Relaxed structures from a DFT study of an adatom of F on free-standing monolayer 1T-PtS2

They can include metastable forms and reference structures, such as a clean host or a free molecule. Learned potentials proposed many of the starting structures, and made any amorphous part.

A slab (FPt64S128, charge -1), relaxed in r2SCAN+rVV10:
193
Lattice="28.1884 0 0 -14.0942 24.4119 0 0 0 18" pbc="T T F"
S 8.811 1.022 7.145
S 22.902 1.022 7.145
S 7.101 4.1 7.109
S 24.612 4.099 7.111
S -1.767 7.119 7.145
S 1.762 7.118 7.143
S 5.29 7.119 7.145
S -0.002 10.169 7.139
S 3.525 10.169 7.138
S -1.766 13.22 7.138
S 1.762 13.221 7.132
S 5.289 13.22 7.138
S -3.528 16.272 7.138
S -0.002 16.274 7.13
S 3.525 16.274 7.13
S 7.052 16.272 7.138
S -8.812 19.322 7.145
S -5.288 19.326 7.137
S -1.764 19.327 7.132
S 1.762 19.328 7.13
S 5.287 19.327 7.132
S 8.812 19.326 7.138
S 12.336 19.322 7.144
S 15.856 19.264 7.109
S -7.049 22.379 7.142
S -3.525 22.381 7.138
S 0 22.383 7.138
S 3.524 22.383 7.138
S 7.048 22.38 7.138
S 10.572 22.379 7.143
S 1.762 1.017 7.184
S 5.275 1.017 7.154
S 12.335 1.024 7.152
S 15.856 1.024 7.155
S 19.377 1.024 7.152
S 26.437 1.017 7.155
S 0.005 4.06 7.155
S 3.518 4.06 7.154
S 10.584 4.074 7.158
S 14.098 4.075 7.168
S 17.615 4.075 7.168
S 21.128 4.075 7.158
S 8.821 7.129 7.158
S 12.339 7.124 7.172
S 15.856 7.123 7.178
S 19.373 7.124 7.172
S 22.892 7.128 7.157
S -3.531 10.17 7.152
S 7.054 10.17 7.152
S 10.578 10.171 7.168
S 14.097 10.17 7.178
S 17.615 10.17 7.178
S 21.135 10.171 7.168
S -5.291 13.22 7.155
S 8.815 13.22 7.155
S 12.336 13.217 7.168
S 15.856 13.215 7.172
S 19.376 13.217 7.168
S -7.052 16.269 7.152
S 10.576 16.269 7.152
S 14.093 16.26 7.158
S 17.619 16.26 7.159
S -10.575 22.387 7.153
S 14.099 22.387 7.153
Pt 0.002 0.001 8.415
Pt 3.521 0.001 8.415
Pt 7.043 0.002 8.389
Pt 10.569 0.001 8.39
Pt 14.094 0 8.394
Pt 17.618 0 8.394
Pt 21.143 0.001 8.39
Pt 24.669 0.002 8.389
Pt -1.757 3.049 8.371
Pt 1.762 3.049 8.415
Pt 5.28 3.049 8.369
Pt 8.811 3.054 8.392
Pt 12.333 3.051 8.408
Pt 15.856 3.051 8.412
Pt 19.379 3.051 8.408
Pt 22.902 3.054 8.393
Pt -3.526 6.103 8.393
Pt 0.001 6.098 8.389
Pt 3.523 6.098 8.389
Pt 7.05 6.103 8.392
Pt 10.572 6.104 8.41
Pt 14.095 6.103 8.422
Pt 17.617 6.103 8.422
Pt 21.14 6.104 8.41
Pt -5.285 9.155 8.408
Pt -1.761 9.152 8.391
Pt 1.762 9.152 8.385
Pt 5.285 9.152 8.39
Pt 8.809 9.155 8.408
Pt 12.333 9.155 8.422
Pt 15.856 9.155 8.427
Pt 19.379 9.155 8.422
Pt -7.046 12.206 8.412
Pt -3.523 12.206 8.394
Pt 0 12.205 8.382
Pt 3.523 12.205 8.382
Pt 7.047 12.206 8.394
Pt 10.57 12.206 8.412
Pt 14.094 12.206 8.422
Pt 17.618 12.206 8.422
Pt -8.808 15.257 8.408
Pt -5.285 15.258 8.394
Pt -1.762 15.257 8.381
Pt 1.762 15.257 8.376
Pt 5.285 15.257 8.381
Pt 8.809 15.258 8.394
Pt 12.332 15.257 8.408
Pt 15.856 15.256 8.41
Pt -10.572 18.306 8.392
Pt -7.049 18.31 8.39
Pt -3.525 18.31 8.382
Pt 0 18.309 8.376
Pt 3.524 18.309 8.375
Pt 7.048 18.31 8.382
Pt 10.572 18.31 8.39
Pt 14.095 18.306 8.392
Pt -12.332 21.366 8.368
Pt -8.813 21.363 8.388
Pt -5.287 21.362 8.385
Pt -1.763 21.361 8.382
Pt 1.762 21.361 8.381
Pt 5.286 21.361 8.382
Pt 8.811 21.362 8.385
Pt 12.336 21.363 8.388
S 7.041 2.041 9.622
S 10.57 2.027 9.647
S 21.142 2.027 9.647
S 24.671 2.041 9.624
S -1.764 5.077 9.624
S 1.762 5.093 9.642
S 5.288 5.077 9.622
S 8.805 5.084 9.642
S 22.907 5.084 9.642
S -3.518 8.139 9.645
S 0.001 8.139 9.633
S 3.523 8.139 9.632
S 7.04 8.14 9.647
S -1.757 11.191 9.635
S 1.762 11.191 9.629
S 5.28 11.191 9.634
S -3.517 14.244 9.636
S 0.002 14.242 9.625
S 3.521 14.242 9.625
S 7.041 14.244 9.636
S -8.801 17.298 9.649
S -5.281 17.295 9.635
S -1.759 17.293 9.625
S 1.762 17.292 9.621
S 5.282 17.293 9.625
S 8.804 17.295 9.635
S 12.326 17.297 9.647
S 15.856 17.296 9.641
S -10.58 20.345 9.622
S -7.045 20.344 9.633
S -3.521 20.342 9.628
S 0.001 20.34 9.625
S 3.523 20.34 9.625
S 7.045 20.342 9.628
S 10.569 20.343 9.632
S 14.103 20.345 9.622
S -8.803 23.391 9.641
S -5.285 23.393 9.633
S -1.762 23.389 9.634
S 1.762 23.388 9.636
S 5.286 23.389 9.635
S 8.808 23.393 9.633
S 12.327 23.391 9.642
S -0.009 2.04 9.657
S 3.533 2.039 9.657
S 14.095 2.025 9.653
S 17.617 2.025 9.653
S 12.33 5.082 9.661
S 15.856 5.08 9.666
S 19.382 5.082 9.661
S 10.566 8.138 9.661
S 14.093 8.136 9.671
S 17.62 8.136 9.671
S 21.146 8.138 9.661
S -5.278 11.194 9.653
S 8.801 11.194 9.653
S 12.328 11.192 9.666
S 15.856 11.191 9.671
S 19.384 11.192 9.666
S -7.039 14.244 9.653
S 10.563 14.244 9.653
S 14.092 14.244 9.661
S 17.62 14.244 9.661
S -12.332 23.384 9.656
F 1.767 1.016 10.891
